Relaxed structures: Pnma Sb2S3(100) on Pnma YCrO3(001)

2 cells of Sb2S3(100) on 2 of YCrO3(001), with [010] along [010]; the film is strained by −1.5% and −2.0% in the plane and +1.5% along its normal. The learned potential PET-MAD placed the film on the substrate, for up to three pairs of terminations. DFT then relaxed up to 6 Å on each side of the interface, with the rest of the substrate held and the rest of the film rigid, and the same atoms of each slab alone.

The interface (28 Cr, 84 O, 48 S, 32 Sb and 28 Y atoms), relaxed in r2SCAN+rVV10:
220
Lattice="0 7.5238 0 -11.0538 0 0 0 0 56" pbc="T T F"
O -9.204 0.173 7.388
O -3.677 0.173 7.388
O -9.203 3.59 7.385
O -3.676 3.59 7.385
O -10.931 5.643 7.792
O -5.404 5.643 7.792
Y -8.109 1.884 8.174
Y -2.582 1.884 8.174
Y -8.602 5.644 8.192
Y -3.075 5.644 8.192
Cr -10.872 3.793 8.287
Cr -5.345 3.793 8.287
Cr -10.873 7.495 8.289
Cr -5.346 7.495 8.289
O -5.822 1.882 8.457
O -0.295 1.882 8.457
O -7.146 4.142 9.245
O -1.619 4.142 9.245
O -7.144 7.143 9.245
O -1.617 7.143 9.245
O -9.973 4.106 9.958
O -4.446 4.106 9.958
O -9.972 7.176 9.957
O -4.445 7.176 9.957
O -8.503 1.881 10.319
O -2.976 1.881 10.319
Y -5.903 5.642 10.726
Y -0.376 5.642 10.726
Cr -8.274 3.77 10.868
Cr -2.748 3.77 10.868
Cr -8.274 7.517 10.867
Cr -2.747 7.517 10.867
Y -10.7 1.881 10.952
Y -5.174 1.881 10.952
O -8.08 5.643 11.419
O -2.553 5.643 11.419
O -6.629 0.43 11.897
O -1.102 0.43 11.897
O -6.629 3.331 11.898
O -1.102 3.331 11.898
O -9.386 0.408 12.483
O -3.859 0.408 12.483
O -9.386 3.354 12.483
O -3.859 3.354 12.483
O -10.858 5.643 12.934
O -5.331 5.643 12.934
Y -7.913 1.881 13.396
Y -2.386 1.881 13.396
Cr -5.527 0 13.491
Cr 0 0 13.491
Cr -5.527 3.762 13.491
Cr 0 3.762 13.491
Y -8.668 5.643 13.586
Y -3.141 5.643 13.586
O -5.723 1.881 14.048
O -0.196 1.881 14.048
O -7.194 4.17 14.499
O -1.667 4.17 14.499
O -7.194 7.116 14.499
O -1.667 7.116 14.499
O -9.958 4.17 15.097
O -4.431 4.17 15.097
O -9.958 7.116 15.097
O -4.431 7.116 15.097
O -8.486 1.881 15.548
O -2.96 1.881 15.548
Y -5.904 5.643 16.009
Y -0.377 5.643 16.009
Cr -8.29 0 16.105
Cr -2.764 0 16.105
Cr -8.29 3.762 16.105
Cr -2.764 3.762 16.105
Y -10.677 1.881 16.2
Y -5.15 1.881 16.2
O -8.094 5.643 16.662
O -2.567 5.643 16.662
O -6.623 0.408 17.113
O -1.096 0.408 17.113
O -6.623 3.354 17.113
O -1.096 3.354 17.113
O -9.386 0.408 17.71
O -3.859 0.408 17.71
O -9.386 3.354 17.71
O -3.859 3.354 17.71
O -10.858 5.643 18.161
O -5.331 5.643 18.161
Y -7.913 1.881 18.623
Y -2.386 1.881 18.623
Cr -5.527 0 18.718
Cr 0 0 18.718
Cr -5.527 3.762 18.718
Cr 0 3.762 18.718
Y -8.668 5.643 18.813
Y -3.141 5.643 18.813
O -5.723 1.881 19.275
O -0.196 1.881 19.275
O -7.18 4.166 19.728
O -1.682 4.179 19.72
O -7.18 7.119 19.729
O -1.682 7.107 19.72
O -9.918 4.19 20.293
O -4.431 4.154 20.342
O -9.918 7.096 20.293
O -4.431 7.132 20.342
O -8.489 1.881 20.806
O -2.919 1.881 20.794
Y -0.373 5.643 21.245
Cr -8.29 3.764 21.309
Y -5.846 5.643 21.261
Cr -8.291 7.521 21.31
Cr -2.76 0.003 21.369
Y -5.094 1.881 21.443
Cr -2.761 3.759 21.369
Y -10.692 1.881 21.453
O -8.049 5.643 21.848
O -2.594 5.643 21.933
O -0.984 0.225 22.156
O -0.985 3.536 22.156
O -6.614 0.404 22.329
O -6.613 3.357 22.329
O -9.411 0.373 22.931
O -9.412 3.388 22.931
O -3.892 0.43 22.991
O -3.892 3.332 22.991
O -5.338 5.643 23.524
O -10.764 5.643 23.645
Cr -0.182 0.024 23.839
Y -7.957 1.881 23.751
Cr -0.182 3.737 23.838
Y -8.514 5.642 23.942
Cr -5.626 3.769 23.964
Cr -5.625 7.518 23.965
Y -3.008 5.643 24.107
O -0.316 1.881 24.186
Y -2.586 1.881 24.364
O -5.755 1.882 24.474
O -1.792 3.968 24.755
O -1.794 7.319 24.755
O -7.371 3.957 24.854
O -7.37 7.327 24.855
S -4.559 3.843 26.288
S -4.56 7.449 26.289
Sb -6.16 1.887 26.63
Sb -6.388 5.651 27.006
S -1.697 1.883 27.215
S -1.71 5.647 27.226
S -8.112 3.791 28.274
S -8.108 7.504 28.273
Sb -2.613 3.778 28.602
Sb -2.611 7.513 28.606
Sb -10.107 1.888 29.122
Sb -9.976 5.65 29.104
S -5.346 1.886 29.249
S -5.311 5.645 29.284
S -0.534 0.035 30.183
S -0.534 3.737 30.181
Sb -6.858 0.039 30.438
Sb -6.859 3.728 30.436
S -8.761 1.884 31.165
S -8.764 5.649 31.202
S -3.267 0.01 32.202
S -3.267 3.772 32.202
Sb -1.514 1.911 32.87
Sb -1.514 5.673 32.87
S -6.026 1.886 33.133
S -6.026 5.648 33.133
S -10.812 0.01 34.039
S -10.812 3.772 34.039
Sb -4.751 0.007 34.266
Sb -4.751 3.769 34.266
Sb -8.563 1.903 34.907
Sb -8.563 5.665 34.907
S -2.521 1.892 35.137
S -2.521 5.654 35.137
S -7.3 0.024 36.052
S -7.3 3.785 36.052
Sb -0.752 3.756 36.314
Sb -0.752 7.517 36.314
S -10.053 1.894 36.97
S -10.053 5.656 36.97
S -4.524 0.018 38.01
S -4.524 3.78 38.01
Sb -6.272 1.88 38.678
Sb -6.272 5.642 38.678
S -1.762 1.898 38.943
S -1.762 5.66 38.943
S -8.04 0.013 39.847
S -8.04 3.775 39.847
Sb -3.039 0.019 40.073
Sb -3.039 3.781 40.073
Sb -10.281 1.892 40.718
Sb -10.281 5.654 40.718
S -5.272 1.886 40.948
S -5.272 5.648 40.948
S -0.496 0.007 41.855
S -0.496 3.769 41.855
Sb -7.039 0.022 42.116
Sb -7.039 3.784 42.116
S -8.79 1.89 42.781
S -8.79 5.651 42.781
S -3.294 0.003 43.778
S -3.294 3.764 43.778
Sb -1.509 1.885 44.477
Sb -1.509 5.647 44.477
S -6.084 1.882 44.806
S -6.084 5.643 44.806
S -10.854 0 45.636
S -10.854 3.762 45.636
Sb -4.698 0.002 45.855
Sb -4.698 3.764 45.855
Sb -8.379 1.885 46.654
S -2.576 1.879 46.702
Sb -8.379 5.647 46.654
S -2.576 5.641 46.702
S -7.234 0.002 47.857
Sb -0.715 0.003 47.906
S -7.234 3.764 47.857
Sb -0.715 3.765 47.906
S -10.118 1.881 48.624
S -10.118 5.642 48.624

The strained slab of Pnma Sb2S3(100) alone (48 S and 32 Sb atoms), relaxed in r2SCAN+rVV10:
80
Lattice="0 7.5238 0 -11.0538 0 0 0 0 35.84" pbc="T T F"
S -4.541 0.003 6.774
S -4.541 3.765 6.774
Sb -6.205 1.885 7.503
Sb -6.203 5.648 7.504
S -1.663 1.884 7.554
S -1.663 5.646 7.554
S -8.041 0.002 8.71
Sb -2.837 0.003 8.734
S -8.041 3.764 8.71
Sb -2.837 3.765 8.734
Sb -10.218 1.885 9.568
Sb -10.217 5.647 9.568
S -5.277 1.884 9.758
S -5.275 5.646 9.76
S -0.522 0.003 10.626
S -0.521 3.765 10.627
Sb -6.996 0.002 10.939
Sb -6.996 3.765 10.94
S -8.788 1.884 11.627
S -8.788 5.646 11.628
S -3.238 0.011 12.626
S -3.238 3.773 12.626
Sb -1.485 1.913 13.294
Sb -1.485 5.674 13.294
S -5.997 1.887 13.558
S -5.997 5.649 13.558
S -10.783 0.012 14.464
S -10.783 3.774 14.464
Sb -4.721 0.008 14.691
Sb -4.721 3.77 14.691
Sb -8.533 1.905 15.332
Sb -8.533 5.667 15.332
S -2.491 1.893 15.562
S -2.491 5.655 15.562
S -7.271 0.025 16.476
S -7.271 3.787 16.476
Sb -0.723 3.757 16.739
Sb -0.723 7.519 16.739
S -10.023 1.896 17.394
S -10.023 5.657 17.394
S -4.494 0.019 18.435
S -4.494 3.781 18.435
Sb -6.243 1.881 19.103
Sb -6.243 5.643 19.103
S -1.733 1.899 19.368
S -1.733 5.661 19.368
S -8.01 0.015 20.272
S -8.01 3.776 20.272
Sb -3.01 0.02 20.498
Sb -3.01 3.782 20.498
Sb -10.251 1.893 21.143
Sb -10.251 5.655 21.143
S -5.242 1.888 21.373
S -5.242 5.649 21.373
S -0.467 0.008 22.28
S -0.467 3.77 22.28
Sb -7.01 0.023 22.54
Sb -7.01 3.785 22.54
S -8.76 1.891 23.206
S -8.76 5.653 23.206
S -3.264 0.004 24.203
S -3.264 3.766 24.203
Sb -1.479 1.887 24.902
Sb -1.479 5.649 24.902
S -6.054 1.883 25.231
S -6.054 5.645 25.231
S -10.824 0.001 26.06
S -10.824 3.763 26.06
Sb -4.668 0.004 26.28
Sb -4.668 3.766 26.28
Sb -8.349 1.886 27.079
S -2.546 1.88 27.127
Sb -8.349 5.648 27.079
S -2.546 5.642 27.127
S -7.205 0.003 28.282
Sb -0.685 0.004 28.331
S -7.205 3.765 28.282
Sb -0.685 3.766 28.331
S -10.089 1.882 29.049
S -10.089 5.644 29.049
